Relaxed structures from a DFT study of these cases:
- the reaction O-[C3H9Si]* + HfCl4 → O-HfCl3* + [C3H9Si]Cl at a full inhibitor layer of (dimethylamino)trimethylsilane (bound by SiMe3(NMe2) + H* → SiC3H9* + C2H7N; 0.7 per nm²) on methylated amorphous SiO2 (a model of SiOCH), with 2.8 Si-CH3 and 1.4 OH per nm²
- the reaction O-H* + HfCl4 → O-HfCl3* + HCl at a full inhibitor layer of (dimethylamino)trimethylsilane (bound by SiMe3(NMe2) + H* → SiC3H9* + C2H7N; 0.7 per nm²) on methylated amorphous SiO2 (a model of SiOCH), with 2.8 Si-CH3 and 1.4 OH per nm²
- HfCl4 adsorbed on a full inhibitor layer of (dimethylamino)trimethylsilane (bound by SiMe3(NMe2) + H* → SiC3H9* + C2H7N; 0.7 per nm²) on methylated amorphous SiO2 (a model of SiOCH), with 2.8 Si-CH3 and 1.4 OH per nm²

They can include metastable forms and reference structures, such as a clean host or a free molecule. Learned potentials proposed many of the starting structures, and made any amorphous part.

A slab (C7Cl4H28HfO56Si30), relaxed in r2SCAN+rVV10 with the first 34 atoms held:
126
Lattice="12.0481 0 0 -0.1842 12.0409 0 0 0 27.5" pbc="T T F"
H 6.495 8.504 6
H 1.397 2.37 6.221
H 5.891 4.253 6.189
H 11.44 11.547 6.235
O 0.269 11.591 6.618
O 0.771 2.226 6.933
O 8.161 3.645 7.092
H 10.633 4.226 7.212
Si 6.606 3.958 7.436
Si 6.571 8.685 7.449
Si 0.771 0.764 7.654
O 7.192 10.182 7.743
H 2.94 4.14 7.884
Si 9.444 3.98 8.027
O 5.941 2.668 8.148
O 7.549 7.546 8.092
O 5.076 8.57 8.086
O 2.237 0.405 8.21
O 6.488 5.182 8.481
O 9.145 0.083 8.704
O 11.695 0.874 8.784
O 9.067 5.368 8.81
O 3.884 10.753 8.875
O 9.703 2.679 8.951
Si 7.654 6.183 8.968
Si 7.948 10.878 9
Si 3.326 0.06 9.347
Si 10.2 1.178 9.301
Si 4.285 9.267 9.312
O 8.806 9.659 9.647
O 2.968 8.441 9.835
O 6.863 11.426 10.101
O 5.329 9.28 10.562
O 2.308 11.819 10.685
Si 3.018 4.298 9.331
O 3.016 5.893 9.469
O 4.473 1.164 9.662
Si 5.368 2.514 9.671
O 4.386 3.745 9.99
O 1.805 3.602 10.153
O 7.302 6.464 10.515
Si 2.85 7.024 10.58
O 6.533 2.624 10.817
O 10.324 1.086 10.902
Si 9.203 9.478 11.211
O 1.407 6.795 11.288
O 11.724 3.264 11.534
O 10.684 10.019 11.47
O 4.132 7.035 11.587
Si 1.295 3.317 11.667
O 9.018 7.965 11.72
Si 7.095 11.465 11.715
Si 10.467 2.334 11.923
O 9.039 3.156 11.871
Si 4.966 8.404 11.919
Si 7.58 2.406 12.04
Si 7.671 7.092 11.95
Si 2.004 0.297 12.131
O 7.94 0.843 12.058
O 8.177 10.347 12.097
O 1.963 1.931 12.215
O 0.315 11.83 12.324
O 6.406 7.966 12.518
O 1.674 4.576 12.648
Si 1.15 6.124 12.748
O 5.868 11.271 12.75
Si 11.44 10.598 12.773
O 3.975 9.252 12.871
O 7.996 5.963 13.033
O 11.684 6.143 13.34
O 0.285 9.349 13.273
O 2.733 11.621 13.263
O 10.767 1.816 13.407
O 7.087 2.741 13.55
H 9.203 3.888 13.735
O 1.926 7.163 13.746
O 10.408 11.224 13.871
Si 3.351 10.285 13.958
Si 1.135 8.477 14.343
Si 5.965 11.242 14.417
Si 10.348 0.689 14.488
O 9.169 4.279 14.619
Si 8.492 5.768 14.573
H 7.066 9.104 14.655
O 8.795 0.973 14.829
H 8.271 10.38 14.772
Si 7.409 1.841 14.915
Si 11.289 6.49 14.92
O 2.259 9.503 14.882
O 6.243 0.717 14.952
O 9.697 6.806 14.965
O 4.524 10.72 14.952
C 7.257 10.103 15.05
H 6.217 5.451 15.394
O 0.048 7.861 15.374
C 7.08 6.037 15.718
H 6.796 7.092 15.701
O 11.273 0.878 15.775
H 11.374 4.179 15.785
Cl 3.581 3.551 15.86
H 0.885 5.006 15.887
C 11.853 5.129 16.023
H 7.184 10.06 16.14
C 7.321 2.752 16.502
H 6.482 3.445 16.521
H 8.236 3.295 16.724
H 7.322 5.772 16.748
H 11.057 9.946 16.717
H 1.652 11.594 16.777
H 11.67 5.37 17.072
Cl 3.082 7.046 17.181
Si 11.586 0.299 17.296
H 1.816 1.238 17.304
H 7.148 2.011 17.287
H 9.563 10.688 17.292
C 10.644 10.646 17.449
C 1.384 0.251 17.486
Hf 3.4 4.844 17.758
H 11.166 2.503 18.326
H 9.716 1.496 18.376
H 10.816 10.223 18.442
C 10.802 1.487 18.496
H 1.491 11.979 18.491
Cl 5.34 4.683 18.986
Cl 1.678 4.078 19.085
H 11.022 1.222 19.532

A slab (C7Cl4H28HfO56Si30), relaxed in r2SCAN+rVV10 with the first 34 atoms held:
126
Lattice="12.0481 0 0 -0.1842 12.0409 0 0 0 27.5" pbc="T T F"
H 6.495 8.504 6
H 1.397 2.37 6.221
H 5.891 4.253 6.189
H 11.44 11.547 6.235
O 0.269 11.591 6.618
O 0.771 2.226 6.933
O 8.161 3.645 7.092
H 10.633 4.226 7.212
Si 6.606 3.958 7.436
Si 6.571 8.685 7.449
Si 0.771 0.764 7.654
O 7.192 10.182 7.743
H 2.94 4.14 7.884
Si 9.444 3.98 8.027
O 5.941 2.668 8.148
O 7.549 7.546 8.092
O 5.076 8.57 8.086
O 2.237 0.405 8.21
O 6.488 5.182 8.481
O 9.145 0.083 8.704
O 11.695 0.874 8.784
O 9.067 5.368 8.81
O 3.884 10.753 8.875
O 9.703 2.679 8.951
Si 7.654 6.183 8.968
Si 7.948 10.878 9
Si 3.326 0.06 9.347
Si 10.2 1.178 9.301
Si 4.285 9.267 9.312
O 8.806 9.659 9.647
O 2.968 8.441 9.835
O 6.863 11.426 10.101
O 5.329 9.28 10.562
O 2.308 11.819 10.685
Si 3.015 4.298 9.332
O 3.009 5.893 9.471
O 4.474 1.164 9.663
Si 5.369 2.515 9.671
O 4.384 3.745 9.99
O 1.802 3.602 10.157
O 7.303 6.465 10.514
Si 2.847 7.024 10.582
O 6.54 2.629 10.812
O 10.328 1.087 10.904
Si 9.204 9.479 11.211
O 1.409 6.792 11.299
O 10.686 10.02 11.468
O 11.73 3.254 11.556
O 4.134 7.033 11.584
Si 1.301 3.316 11.673
O 9.019 7.966 11.719
Si 7.096 11.468 11.712
Si 10.474 2.32 11.943
O 9.048 3.149 11.89
Si 7.673 7.091 11.949
Si 4.969 8.401 11.916
Si 7.582 2.409 12.041
Si 2.006 0.296 12.132
O 7.942 0.845 12.053
O 8.176 10.349 12.093
O 1.974 1.93 12.216
O 0.316 11.835 12.33
O 6.408 7.965 12.515
O 1.684 4.574 12.655
O 5.863 11.282 12.741
Si 1.158 6.122 12.763
Si 11.439 10.601 12.773
O 3.982 9.252 12.868
O 7.994 5.96 13.03
O 0.298 9.358 13.266
O 2.737 11.617 13.261
O 10.778 1.797 13.429
O 11.697 6.132 13.366
O 7.068 2.743 13.544
H 9.216 3.902 13.737
O 1.932 7.17 13.753
O 10.398 11.219 13.865
Si 3.359 10.282 13.956
Si 1.138 8.485 14.343
Si 5.971 11.245 14.404
Si 10.323 0.671 14.506
O 9.177 4.294 14.62
Si 8.495 5.781 14.571
H 7.047 9.099 14.614
H 8.275 10.357 14.675
O 8.771 0.985 14.81
Si 7.389 1.852 14.913
Si 11.286 6.51 14.937
O 9.695 6.832 14.941
O 2.271 9.502 14.882
O 4.533 10.722 14.949
O 6.233 0.715 14.956
C 7.272 10.095 15.001
H 1.269 2.648 15.236
H 2.345 1.256 15.392
H 6.231 5.449 15.442
O 0.049 7.883 15.374
C 7.092 6.057 15.723
H 6.791 7.106 15.675
O 11.161 0.791 15.849
H 11.367 4.221 15.815
C 1.707 1.946 15.951
H 0.84 5.09 16.112
C 11.799 5.18 16.097
H 7.261 10.046 16.091
C 7.273 2.772 16.494
H 2.357 2.516 16.617
H 6.345 3.341 16.559
H 8.117 3.436 16.661
H 1.304 10.868 16.748
H 7.354 5.836 16.759
Si 0.369 1.044 16.888
H 11.477 5.423 17.113
H 7.257 2.023 17.29
C 0.752 11.425 17.507
H -0.104 10.819 17.812
Cl 4.785 9.01 17.88
Cl 4.378 0.731 18.002
H 11.321 2.99 17.969
C 11.747 2.045 18.307
H 1.405 11.537 18.376
Cl 7.612 11.415 18.615
H 10.962 1.49 18.827
Hf 5.357 10.997 18.886
H 0.483 2.271 19.034
Cl 4.905 10.85 21.138

A slab (C7Cl4H28HfO56Si30), relaxed in r2SCAN+rVV10 with the first 34 atoms held:
126
Lattice="12.0481 0 0 -0.1842 12.0409 0 0 0 27.5" pbc="T T F"
H 6.495 8.504 6
H 1.397 2.37 6.221
H 5.891 4.253 6.189
H 11.44 11.547 6.235
O 0.269 11.591 6.618
O 0.771 2.226 6.933
O 8.161 3.645 7.092
H 10.633 4.226 7.212
Si 6.606 3.958 7.436
Si 6.571 8.685 7.449
Si 0.771 0.764 7.654
O 7.192 10.182 7.743
H 2.94 4.14 7.884
Si 9.444 3.98 8.027
O 5.941 2.668 8.148
O 7.549 7.546 8.092
O 5.076 8.57 8.086
O 2.237 0.405 8.21
O 6.488 5.182 8.481
O 9.145 0.083 8.704
O 11.695 0.874 8.784
O 9.067 5.368 8.81
O 3.884 10.753 8.875
O 9.703 2.679 8.951
Si 7.654 6.183 8.968
Si 7.948 10.878 9
Si 3.326 0.06 9.347
Si 10.2 1.178 9.301
Si 4.285 9.267 9.312
O 8.806 9.659 9.647
O 2.968 8.441 9.835
O 6.863 11.426 10.101
O 5.329 9.28 10.562
O 2.308 11.819 10.685
Si 3.016 4.297 9.331
O 3.017 5.893 9.464
O 4.474 1.163 9.663
Si 5.368 2.514 9.67
O 4.384 3.744 9.992
O 1.803 3.598 10.152
O 7.304 6.465 10.516
Si 2.855 7.022 10.577
O 6.541 2.63 10.806
O 10.33 1.09 10.904
Si 9.203 9.484 11.213
O 1.414 6.784 11.289
O 10.679 10.035 11.486
O 11.733 3.261 11.553
O 4.141 7.031 11.58
Si 1.305 3.313 11.67
O 9.024 7.968 11.717
Si 7.091 11.468 11.716
Si 10.473 2.33 11.936
O 9.046 3.155 11.875
Si 7.677 7.096 11.949
Si 4.972 8.4 11.918
Si 7.581 2.414 12.034
Si 2.007 0.291 12.133
O 7.935 0.848 12.056
O 8.173 10.35 12.098
O 1.97 1.924 12.217
O 0.322 11.821 12.351
O 6.413 7.969 12.518
O 1.707 4.568 12.648
O 5.863 11.272 12.748
Si 1.178 6.115 12.755
Si 11.427 10.603 12.8
O 3.982 9.244 12.873
O 7.999 5.966 13.033
O 0.248 9.338 13.308
O 2.748 11.615 13.254
O 10.769 1.811 13.423
O 11.722 6.111 13.365
O 7.067 2.762 13.532
H 9.2 3.891 13.725
O 1.95 7.177 13.732
O 10.402 11.24 13.9
Si 3.358 10.279 13.956
Si 1.138 8.47 14.347
Si 5.959 11.258 14.416
Si 10.317 0.702 14.517
O 9.173 4.283 14.609
Si 8.521 5.781 14.565
H 7.028 9.12 14.733
H 8.266 10.371 14.726
O 8.759 1.002 14.813
O 6.209 0.741 14.934
Si 7.373 1.868 14.904
Si 11.314 6.464 14.941
O 9.73 6.82 14.934
O 2.257 9.506 14.874
O 4.524 10.723 14.954
C 7.26 10.134 15.062
H 2.218 0.786 15.418
O 0.098 7.819 15.403
H 6.273 5.49 15.452
C 7.147 6.072 15.746
H 6.881 7.13 15.73
H 1.73 2.434 15.812
H 11.29 4.161 15.779
Cl 3.612 4.784 15.793
O 11.153 0.886 15.855
H 0.81 4.941 16.059
C 11.777 5.091 16.071
C 1.872 1.433 16.227
H 7.234 10.154 16.154
C 7.24 2.784 16.486
H 6.333 3.389 16.512
H 8.1 3.416 16.691
H 0.573 10.43 16.734
H 7.428 5.809 16.766
Si 0.298 0.81 16.995
H 2.679 1.49 16.962
H 11.491 5.332 17.097
Cl 4.427 8.22 17.196
H 7.155 2.037 17.279
C 0.274 11.085 17.555
Hf 3.894 6.044 17.706
H 11.378 10.709 17.956
H 11.77 2.951 18.091
H 1.032 10.991 18.337
C 11.814 1.905 18.402
H 10.824 1.62 18.766
Cl 1.92 6.035 18.885
Cl 5.513 5.1 19.047
H 0.461 1.836 19.243

A slab (C7H28O56Si30), relaxed in r2SCAN+rVV10 with the first 34 atoms held:
121
Lattice="12.0481 0 0 -0.1842 12.0409 0 0 0 27.5" pbc="T T F"
H 6.495 8.504 6
H 1.397 2.37 6.221
H 5.891 4.253 6.189
H 11.44 11.547 6.235
O 0.269 11.591 6.618
O 0.771 2.226 6.933
O 8.161 3.645 7.092
H 10.633 4.226 7.212
Si 6.606 3.958 7.436
Si 6.571 8.685 7.449
Si 0.771 0.764 7.654
O 7.192 10.182 7.743
H 2.94 4.14 7.884
Si 9.444 3.98 8.027
O 5.941 2.668 8.148
O 7.549 7.546 8.092
O 5.076 8.57 8.086
O 2.237 0.405 8.21
O 6.488 5.182 8.481
O 9.145 0.083 8.704
O 11.695 0.874 8.784
O 9.067 5.368 8.81
O 3.884 10.753 8.875
O 9.703 2.679 8.951
Si 7.654 6.183 8.968
Si 7.948 10.878 9
Si 3.326 0.06 9.347
Si 10.2 1.178 9.301
Si 4.285 9.267 9.312
O 8.806 9.659 9.647
O 2.968 8.441 9.835
O 6.863 11.426 10.101
O 5.329 9.28 10.562
O 2.308 11.819 10.685
Si 3.016 4.299 9.331
O 3.018 5.895 9.467
O 4.474 1.163 9.663
Si 5.368 2.514 9.67
O 4.383 3.744 9.99
O 1.801 3.606 10.155
O 7.305 6.464 10.516
Si 2.851 7.023 10.581
O 6.537 2.631 10.81
O 10.326 1.086 10.903
Si 9.203 9.481 11.212
O 1.408 6.788 11.29
O 11.728 3.259 11.545
O 10.683 10.026 11.474
O 4.135 7.034 11.586
Si 1.298 3.317 11.67
O 9.019 7.968 11.72
Si 7.094 11.469 11.715
Si 10.469 2.328 11.933
O 9.045 3.155 11.872
Si 4.969 8.403 11.918
Si 7.581 2.414 12.037
Si 7.673 7.093 11.952
Si 2.003 0.297 12.13
O 7.936 0.849 12.055
O 8.177 10.352 12.096
O 1.97 1.931 12.215
O 0.313 11.837 12.329
O 6.41 7.969 12.517
O 1.684 4.574 12.653
O 5.866 11.272 12.747
Si 1.157 6.122 12.755
Si 11.435 10.606 12.78
O 3.979 9.254 12.868
O 7.994 5.964 13.035
O 0.286 9.359 13.275
O 2.733 11.619 13.26
O 10.767 1.81 13.42
O 11.696 6.133 13.357
O 7.079 2.758 13.54
H 9.21 3.896 13.741
O 1.932 7.171 13.743
O 10.404 11.233 13.879
Si 3.356 10.284 13.956
Si 1.136 8.482 14.341
Si 5.962 11.254 14.413
Si 10.325 0.69 14.506
O 9.177 4.29 14.623
Si 8.499 5.779 14.574
H 7.03 9.113 14.737
H 8.266 10.364 14.708
O 8.77 0.99 14.816
O 6.219 0.735 14.934
Si 7.386 1.859 14.907
Si 11.293 6.499 14.932
O 9.702 6.825 14.947
O 2.267 9.5 14.88
O 4.525 10.725 14.952
C 7.263 10.13 15.055
H 2.233 1.093 15.348
H 6.23 5.477 15.446
O 0.056 7.869 15.377
H 1.574 2.691 15.698
C 7.107 6.054 15.739
H 6.833 7.111 15.73
O 11.176 0.852 15.837
H 11.397 4.195 15.778
C 1.825 1.725 16.14
H 0.857 5.082 16.09
C 11.815 5.156 16.074
H 7.25 10.159 16.147
C 7.268 2.767 16.495
H 6.371 3.385 16.536
H 8.138 3.385 16.693
H 0.991 10.656 16.733
H 7.373 5.791 16.763
Si 0.344 0.939 16.948
H 2.626 1.887 16.867
H 11.49 5.38 17.092
H 7.184 2.015 17.282
C 0.548 11.258 17.527
H 11.697 10.746 17.877
H 11.46 2.967 18.018
C 11.751 1.971 18.357
H 1.263 11.28 18.354
H 10.874 1.502 18.809
H 0.456 2.09 19.139

A slab (C7H28O56Si30), relaxed in r2SCAN+rVV10 with the first 34 atoms held:
121
Lattice="12.0481 0 0 -0.1842 12.0409 0 0 0 27.5" pbc="T T F"
H 6.495 8.504 6
H 1.397 2.37 6.221
H 5.891 4.253 6.189
H 11.44 11.547 6.235
O 0.269 11.591 6.618
O 0.771 2.226 6.933
O 8.161 3.645 7.092
H 10.633 4.226 7.212
Si 6.606 3.958 7.436
Si 6.571 8.685 7.449
Si 0.771 0.764 7.654
O 7.192 10.182 7.743
H 2.94 4.14 7.884
Si 9.444 3.98 8.027
O 5.941 2.668 8.148
O 7.549 7.546 8.092
O 5.076 8.57 8.086
O 2.237 0.405 8.21
O 6.488 5.182 8.481
O 9.145 0.083 8.704
O 11.695 0.874 8.784
O 9.067 5.368 8.81
O 3.884 10.753 8.875
O 9.703 2.679 8.951
Si 7.654 6.183 8.968
Si 7.948 10.878 9
Si 3.326 0.06 9.347
Si 10.2 1.178 9.301
Si 4.285 9.267 9.312
O 8.806 9.659 9.647
O 2.968 8.441 9.835
O 6.863 11.426 10.101
O 5.329 9.28 10.562
O 2.308 11.819 10.685
Si 3.017 4.299 9.331
O 3.012 5.893 9.47
O 4.473 1.164 9.662
Si 5.367 2.514 9.67
O 4.386 3.746 9.99
O 1.804 3.599 10.15
O 7.306 6.462 10.517
Si 2.848 7.024 10.581
O 6.534 2.623 10.815
O 10.326 1.088 10.903
Si 9.203 9.48 11.211
O 1.406 6.793 11.291
O 11.726 3.266 11.535
O 10.683 10.023 11.473
O 4.133 7.034 11.585
Si 1.297 3.317 11.665
O 9.019 7.966 11.719
Si 7.095 11.467 11.715
Si 10.467 2.338 11.922
O 9.039 3.159 11.864
Si 4.968 8.402 11.918
Si 7.581 2.41 12.038
Si 7.674 7.091 11.952
Si 2.004 0.296 12.132
O 7.939 0.845 12.063
O 8.177 10.349 12.096
O 1.962 1.929 12.212
O 0.315 11.829 12.332
O 6.408 7.964 12.517
O 1.686 4.575 12.643
O 5.865 11.27 12.744
Si 1.158 6.122 12.754
Si 11.432 10.604 12.78
O 3.977 9.251 12.869
O 8.002 5.966 13.039
O 0.268 9.353 13.292
O 2.736 11.62 13.26
O 10.761 1.823 13.409
O 11.7 6.125 13.364
O 7.086 2.753 13.545
H 9.22 3.891 13.749
O 1.933 7.172 13.741
O 10.394 11.238 13.87
Si 3.355 10.285 13.955
Si 1.136 8.478 14.346
Si 5.966 11.246 14.41
Si 10.34 0.701 14.493
O 9.175 4.285 14.63
Si 8.505 5.776 14.578
H 7.063 9.109 14.676
H 8.275 10.382 14.74
O 8.792 1.002 14.847
O 6.239 0.723 14.939
Si 7.395 1.857 14.914
Si 11.303 6.48 14.943
O 2.263 9.504 14.88
O 4.529 10.72 14.949
O 9.713 6.813 14.961
C 7.266 10.116 15.044
H 6.233 5.473 15.436
O 0.065 7.854 15.388
C 7.106 6.054 15.735
H 6.829 7.11 15.718
O 11.271 0.879 15.778
H 11.439 4.164 15.766
H 0.874 5.081 16.103
C 11.831 5.132 16.077
H 7.215 10.097 16.136
C 7.262 2.764 16.502
H 6.361 3.375 16.546
H 8.128 3.388 16.704
H 10.929 9.939 16.703
H 1.608 11.412 16.661
H 7.363 5.796 16.763
H 11.488 5.337 17.094
H 1.905 1.051 17.192
Si 11.618 0.262 17.276
H 7.182 2.007 17.287
H 9.499 10.76 17.336
C 1.415 0.095 17.387
C 10.582 10.656 17.451
H 9.895 1.629 18.407
H 11.453 2.459 18.39
H 10.768 10.22 18.436
H 1.54 11.798 18.379
C 10.973 1.487 18.522
H 11.161 1.156 19.546

A slab (C7Cl4H28HfO56Si30), relaxed in r2SCAN+rVV10 with the first 34 atoms held:
126
Lattice="12.0481 0 0 -0.1842 12.0409 0 0 0 27.5" pbc="T T F"
H 6.495 8.504 6
H 1.397 2.37 6.221
H 5.891 4.253 6.189
H 11.44 11.547 6.235
O 0.269 11.591 6.618
O 0.771 2.226 6.933
O 8.161 3.645 7.092
H 10.633 4.226 7.212
Si 6.606 3.958 7.436
Si 6.571 8.685 7.449
Si 0.771 0.764 7.654
O 7.192 10.182 7.743
H 2.94 4.14 7.884
Si 9.444 3.98 8.027
O 5.941 2.668 8.148
O 7.549 7.546 8.092
O 5.076 8.57 8.086
O 2.237 0.405 8.21
O 6.488 5.182 8.481
O 9.145 0.083 8.704
O 11.695 0.874 8.784
O 9.067 5.368 8.81
O 3.884 10.753 8.875
O 9.703 2.679 8.951
Si 7.654 6.183 8.968
Si 7.948 10.878 9
Si 3.326 0.06 9.347
Si 10.2 1.178 9.301
Si 4.285 9.267 9.312
O 8.806 9.659 9.647
O 2.968 8.441 9.835
O 6.863 11.426 10.101
O 5.329 9.28 10.562
O 2.308 11.819 10.685
Si 3.023 4.285 9.321
O 3.04 5.881 9.446
O 4.474 1.161 9.664
Si 5.363 2.515 9.659
O 4.386 3.743 9.994
O 1.814 3.543 10.109
O 7.327 6.368 10.552
Si 2.865 7.013 10.551
O 6.55 2.655 10.762
O 10.349 1.098 10.904
O 1.405 6.764 11.215
Si 9.181 9.482 11.212
O 11.762 3.27 11.538
O 10.657 10.001 11.535
Si 1.332 3.281 11.635
O 4.133 7.038 11.573
O 9.007 7.949 11.637
O 9.068 3.196 11.741
Si 7.086 11.5 11.727
Si 10.474 2.374 11.906
Si 4.984 8.391 11.926
O 7.928 0.892 12.028
Si 7.626 2.47 11.953
Si 7.697 7.053 11.966
Si 1.97 0.258 12.124
O 8.151 10.355 12.1
O 1.955 1.889 12.216
O 0.284 11.79 12.336
O 6.427 7.937 12.5
O 1.799 4.545 12.565
Si 1.212 6.067 12.666
Si 11.39 10.596 12.843
O 5.882 11.338 12.803
O 4.048 9.236 12.934
O 8.113 6.086 13.202
O 2.668 11.531 13.232
O 11.761 5.964 13.279
O 10.724 1.872 13.412
O 7.113 2.898 13.439
O 0.161 9.328 13.437
O 1.936 7.153 13.649
H 5.762 4.288 13.909
O 10.37 11.29 13.911
H 10.144 8.384 13.96
H 8.52 9.047 14.031
Si 3.314 10.241 13.978
Cl 4.8 5.001 14.408
Si 1.096 8.371 14.367
Si 10.248 0.757 14.484
C 9.217 8.385 14.53
Si 5.837 11.453 14.468
Si 8.669 6.645 14.65
O 8.669 1.015 14.709
Si 7.361 1.987 14.81
O 6.089 0.98 14.878
Si 11.566 6.042 14.926
O 2.233 9.412 14.878
O 4.404 10.875 14.962
O 9.977 5.821 15.177
H 8.087 10.661 15.234
H 6.833 9.404 15.287
H 1.917 0.457 15.351
O 0.091 7.55 15.363
C 7.041 10.465 15.43
H 0.067 3.742 15.52
H 9.44 8.784 15.522
H 1.513 4.767 15.591
C 0.444 4.727 15.81
O 7.499 6.433 15.77
O 11.016 0.99 15.862
H 8.317 3.764 16.183
H 11.591 10.143 16.156
C 7.475 3.074 16.267
C 1.761 0.815 16.371
H 1.934 1.895 16.367
H 6.561 3.652 16.387
H 6.833 10.699 16.479
Cl 4.424 7.902 16.617
H 0.319 4.836 16.89
Si 0.052 0.412 16.978
H 2.533 0.356 16.993
C 11.645 10.617 17.139
H 7.614 2.474 17.168
Hf 6.406 6.893 17.254
H 0.403 10.134 17.695
H 10.705 10.399 17.653
H 11.859 2.365 18.472
Cl 7.655 8.416 18.476
C 11.732 1.286 18.576
Cl 5.949 5.112 18.67
H 10.706 1.097 18.9
H 0.351 0.948 19.372

A slab (C7Cl3H27HfO56Si30), relaxed in r2SCAN+rVV10 with the first 34 atoms held:
124
Lattice="12.0481 0 0 -0.1842 12.0409 0 0 0 27.5" pbc="T T F"
H 6.495 8.504 6
H 1.397 2.37 6.221
H 5.891 4.253 6.189
H 11.44 11.547 6.235
O 0.269 11.591 6.618
O 0.771 2.226 6.933
O 8.161 3.645 7.092
H 10.633 4.226 7.212
Si 6.606 3.958 7.436
Si 6.571 8.685 7.449
Si 0.771 0.764 7.654
O 7.192 10.182 7.743
H 2.94 4.14 7.884
Si 9.444 3.98 8.027
O 5.941 2.668 8.148
O 7.549 7.546 8.092
O 5.076 8.57 8.086
O 2.237 0.405 8.21
O 6.488 5.182 8.481
O 9.145 0.083 8.704
O 11.695 0.874 8.784
O 9.067 5.368 8.81
O 3.884 10.753 8.875
O 9.703 2.679 8.951
Si 7.654 6.183 8.968
Si 7.948 10.878 9
Si 3.326 0.06 9.347
Si 10.2 1.178 9.301
Si 4.285 9.267 9.312
O 8.806 9.659 9.647
O 2.968 8.441 9.835
O 6.863 11.426 10.101
O 5.329 9.28 10.562
O 2.308 11.819 10.685
Si 3.025 4.287 9.321
O 3.044 5.884 9.447
O 4.474 1.161 9.663
Si 5.365 2.514 9.661
O 4.386 3.742 9.992
O 1.815 3.553 10.113
O 7.325 6.381 10.546
Si 2.863 7.013 10.553
O 6.551 2.653 10.762
O 10.353 1.099 10.904
O 1.401 6.76 11.216
Si 9.185 9.491 11.212
O 11.764 3.273 11.539
O 10.66 10.015 11.534
Si 1.333 3.285 11.639
O 4.127 7.039 11.582
O 9.01 7.96 11.642
O 9.069 3.203 11.719
Si 7.089 11.507 11.728
Si 10.47 2.381 11.9
Si 4.984 8.393 11.926
O 7.928 0.898 12.028
Si 7.627 2.481 11.958
Si 7.702 7.058 11.958
Si 1.973 0.261 12.124
O 8.155 10.362 12.1
O 1.96 1.893 12.215
O 0.287 11.8 12.349
O 6.421 7.924 12.507
O 1.796 4.549 12.575
Si 1.201 6.069 12.671
Si 11.382 10.612 12.848
O 5.891 11.329 12.811
O 4.05 9.235 12.938
O 8.133 6.079 13.173
O 2.674 11.532 13.229
O 11.749 5.964 13.284
O 10.711 1.886 13.41
O 7.144 2.913 13.441
O 0.14 9.341 13.452
O 1.919 7.163 13.65
O 10.357 11.307 13.911
H 10.086 8.411 14.031
Si 3.316 10.243 13.979
H 8.447 9.036 14.067
Si 1.082 8.38 14.37
Si 10.237 0.775 14.485
Si 5.84 11.462 14.475
Si 8.637 6.625 14.642
C 9.143 8.38 14.574
O 8.663 1.041 14.733
Si 7.344 2.007 14.797
O 6.074 0.996 14.859
Si 11.544 6.05 14.929
O 2.229 9.415 14.876
Cl 4.419 4.722 15.007
O 4.407 10.876 14.963
O 9.954 5.829 15.184
H 1.943 0.471 15.327
H 8.094 10.715 15.253
O 0.071 7.559 15.362
H 6.853 9.456 15.423
H 0.044 3.751 15.52
C 7.053 10.524 15.477
H 1.486 4.779 15.619
H 9.332 8.767 15.576
O 7.419 6.34 15.695
C 0.414 4.735 15.821
O 11.019 1.007 15.858
H 8.075 3.911 16.19
H 11.645 10.175 16.177
C 1.777 0.877 16.326
H 1.921 1.959 16.265
C 7.43 3.04 16.309
Hf 5.701 6.023 16.439
H 6.858 10.833 16.509
H 6.424 3.347 16.602
Cl 4.641 8.063 16.61
H 0.271 4.837 16.899
Si 0.081 0.461 16.959
H 2.561 0.472 16.971
H 7.822 2.449 17.139
C 11.703 10.665 17.151
H 0.473 10.201 17.706
H 10.772 10.443 17.678
H 11.862 2.435 18.419
C 11.778 1.354 18.552
Cl 5.822 5.237 18.627
H 10.771 1.138 18.915
H 0.436 1.06 19.332
